Relaxed structures from a DFT study of an adlayer of NH on Mo(111)

They can include metastable forms and reference structures, such as a clean host or a free molecule. Learned potentials proposed many of the starting structures, and made any amorphous part.

A slab (H23Mo84N23), relaxed in rev-vdW-DF2 with the first 42 atoms held:
130
Lattice="11.7814 0 0 -5.8907 10.203 0 0 0 27.5" pbc="T T F"
Mo 9.257 0.486 6
Mo 1.683 1.943 6
Mo 5.891 3.401 6
Mo -1.683 4.859 6
Mo 2.525 6.316 6
Mo 6.732 7.774 6
Mo -0.841 9.231 6
Mo 6.732 0.972 6.909
Mo -0.841 2.429 6.909
Mo 3.366 3.887 6.909
Mo 7.574 5.344 6.909
Mo 0 6.802 6.909
Mo 4.208 8.26 6.909
Mo -3.366 9.717 6.909
Mo 0 0 7.818
Mo 4.208 1.458 7.818
Mo 8.415 2.915 7.818
Mo 0.842 4.373 7.818
Mo 5.049 5.83 7.818
Mo -2.525 7.288 7.818
Mo 1.683 8.745 7.818
Mo 9.257 0.486 8.727
Mo 1.683 1.943 8.727
Mo 5.891 3.401 8.727
Mo -1.683 4.859 8.727
Mo 2.525 6.316 8.727
Mo 6.732 7.774 8.727
Mo -0.841 9.231 8.727
Mo 6.732 0.972 9.636
Mo -0.841 2.429 9.636
Mo 3.366 3.887 9.636
Mo 7.574 5.344 9.636
Mo 0 6.802 9.636
Mo 4.208 8.26 9.636
Mo -3.366 9.717 9.636
Mo 0 0 10.545
Mo 4.208 1.458 10.545
Mo 8.415 2.915 10.545
Mo 0.842 4.373 10.545
Mo 5.049 5.83 10.545
Mo -2.525 7.288 10.545
Mo 1.683 8.745 10.545
Mo 9.273 0.487 11.408
Mo 5.87 3.408 11.406
Mo 2.525 6.315 11.415
Mo 1.713 1.927 11.465
Mo -1.698 4.886 11.506
Mo 6.777 7.768 11.475
Mo -0.869 9.223 11.471
Mo 6.73 0.993 12.349
Mo 3.335 3.863 12.335
Mo 4.239 8.25 12.306
Mo -0.841 2.433 12.38
Mo 7.574 5.383 12.411
Mo -0.01 6.77 12.38
Mo -3.353 9.702 12.459
Mo 8.413 2.962 13.218
Mo 0.803 4.32 13.235
Mo 1.674 8.758 13.211
Mo 5.041 5.869 13.281
Mo -5.859 10.171 13.306
Mo 4.223 1.422 13.461
Mo -2.489 7.262 13.561
Mo 9.298 0.395 14.016
Mo 5.811 3.423 14.005
Mo 2.637 6.354 14.055
Mo -0.73 9.241 14.087
Mo 1.633 1.878 14.253
Mo 6.654 7.864 14.259
Mo -1.71 4.806 14.506
Mo 3.169 3.957 15.025
Mo 0.294 6.665 15.049
Mo 7.055 1.232 15.076
Mo -0.973 2.272 15.137
Mo 7.287 5.109 15.09
Mo 4.057 8.275 15.106
N 3.381 1.636 15.459
N -3.423 7.592 15.471
Mo -3.068 9.683 15.5
N 9.062 1.249 15.929
N 6.592 3.167 15.915
N 1.998 5.529 15.895
Mo 1.471 8.908 15.909
N 0.81 1.848 16.113
N 5.809 8.159 16.147
N 8.895 4.918 16.222
N -0.653 5.367 16.243
H 3.189 2.221 16.313
H -3.812 7.086 16.292
Mo 5.747 10.168 16.391
Mo 0.714 3.952 16.487
Mo 4.721 5.927 16.639
Mo -1.53 7.741 16.626
H 9.188 0.604 16.724
Mo 4.941 0.824 16.729
Mo 8.583 3.061 16.716
H 5.879 3.327 16.654
N 4.058 4.149 16.842
H 2.326 5.977 16.77
N 3.129 8.583 16.823
N 6.583 5.683 16.948
N 6.826 0.328 17.035
H 1.288 1.696 17.024
H -2.748 5.557 17.044
N 0.423 7.598 17.019
H 6.218 7.695 16.971
N -1.152 3.046 17.126
N -4.222 9.865 17.115
H -1.063 5.433 17.183
N -1.853 9.48 17.404
H 3.497 3.915 17.677
H 7.324 0.739 17.836
H -0.945 2.283 17.788
H 6.928 5.232 17.806
H 0.786 7.021 17.789
H 3.53 8.514 17.766
H -4.163 9.169 17.872
N 10.88 0.154 17.995
N 4.771 1.871 18.145
N -2.285 6.921 18.09
N 1.363 3.907 18.165
N 4.131 6.457 18.227
H -2.35 9.599 18.294
N 8.13 2.901 18.433
H 4.887 2.54 18.912
H -2.857 7.064 18.931
H 10.722 0.219 19.005
H 1.319 3.505 19.109
H 3.673 6.511 19.14
H 8.341 2.889 19.436

A slab (H23Mo84N23), relaxed in rev-vdW-DF2 with the first 42 atoms held:
130
Lattice="11.7814 0 0 -5.8907 10.203 0 0 0 27.5" pbc="T T F"
Mo 9.257 0.486 6
Mo 1.683 1.943 6
Mo 5.891 3.401 6
Mo -1.683 4.859 6
Mo 2.525 6.316 6
Mo 6.732 7.774 6
Mo -0.841 9.231 6
Mo 6.732 0.972 6.909
Mo -0.841 2.429 6.909
Mo 3.366 3.887 6.909
Mo 7.574 5.344 6.909
Mo 0 6.802 6.909
Mo 4.208 8.26 6.909
Mo -3.366 9.717 6.909
Mo 0 0 7.818
Mo 4.208 1.458 7.818
Mo 8.415 2.915 7.818
Mo 0.842 4.373 7.818
Mo 5.049 5.83 7.818
Mo -2.525 7.288 7.818
Mo 1.683 8.745 7.818
Mo 9.257 0.486 8.727
Mo 1.683 1.943 8.727
Mo 5.891 3.401 8.727
Mo -1.683 4.859 8.727
Mo 2.525 6.316 8.727
Mo 6.732 7.774 8.727
Mo -0.841 9.231 8.727
Mo 6.732 0.972 9.636
Mo -0.841 2.429 9.636
Mo 3.366 3.887 9.636
Mo 7.574 5.344 9.636
Mo 0 6.802 9.636
Mo 4.208 8.26 9.636
Mo -3.366 9.717 9.636
Mo 0 0 10.545
Mo 4.208 1.458 10.545
Mo 8.415 2.915 10.545
Mo 0.842 4.373 10.545
Mo 5.049 5.83 10.545
Mo -2.525 7.288 10.545
Mo 1.683 8.745 10.545
Mo 9.268 0.483 11.437
Mo 5.87 3.407 11.392
Mo 2.52 6.312 11.417
Mo 1.69 1.931 11.477
Mo -1.701 4.887 11.505
Mo 6.781 7.77 11.462
Mo -0.85 9.21 11.476
Mo 6.749 0.991 12.346
Mo 3.311 3.847 12.342
Mo 4.256 8.246 12.295
Mo -0.847 2.443 12.4
Mo 7.565 5.386 12.429
Mo -0.015 6.772 12.386
Mo -3.349 9.728 12.433
Mo 8.382 2.97 13.216
Mo 4.188 1.415 13.287
Mo 0.819 4.32 13.265
Mo 5.039 5.844 13.254
Mo 1.689 8.758 13.255
Mo -5.849 10.19 13.288
Mo -2.467 7.319 13.519
Mo 5.699 3.337 14.006
Mo 2.6 6.302 14.029
Mo 9.332 0.34 14.081
Mo -0.733 9.29 14.104
Mo 6.75 7.91 14.204
Mo 1.646 1.913 14.394
Mo -1.754 4.847 14.469
Mo 4.16 8.171 14.969
Mo 7.058 1.206 15.053
Mo -1.086 2.296 15.125
Mo 7.119 5.087 15.087
Mo 0.252 6.725 15.073
Mo 3.267 3.838 15.191
N -3.301 7.747 15.466
Mo -3.103 9.833 15.464
N 1.94 5.447 15.816
N 8.987 1.304 15.948
N 6.485 3.174 15.918
Mo 1.613 8.785 15.946
N 3.06 1.824 15.999
N 0.621 1.902 16.15
N 8.806 5.085 16.11
N 5.86 8.15 16.063
N -0.706 5.381 16.202
H -3.824 7.216 16.184
Mo 5.682 10.129 16.33
Mo 4.966 1.135 16.532
Mo 0.628 3.965 16.527
Mo 8.493 3.191 16.598
H 5.845 3.361 16.708
H 2.254 5.948 16.672
Mo -1.536 7.932 16.715
H 9.167 0.738 16.794
H 6.284 7.564 16.807
N 3.239 7.732 16.814
N 6.805 0.198 16.914
H 2.609 1.88 16.925
H -2.821 5.742 16.897
N 6.409 5.779 16.94
H 0.948 1.631 17.107
N -1.274 3.111 17.111
N 3.915 4.275 17.056
H -1.166 5.492 17.111
N 0.39 7.595 17.062
N -4.28 9.901 17.116
Mo 4.486 6.061 17.261
N -1.842 9.761 17.265
H 3.582 8.408 17.533
H 6.832 5.285 17.742
H 7.294 0.53 17.763
H -1.1 2.355 17.793
H 3.938 3.562 17.808
H 0.714 6.973 17.815
H -4.17 9.105 17.762
N 4.775 10.183 17.882
N 5.079 1.983 18.131
N -2.356 7.162 18.125
H -2.342 9.938 18.148
N 1.231 4.025 18.189
N 7.998 3.131 18.338
H 5.848 2.443 18.654
H -3.028 6.894 18.853
H 4.635 10.181 18.897
N 4.463 6.243 18.993
H 1.518 3.852 19.158
H 8.404 3.139 19.282
H 4.335 6.373 19.998
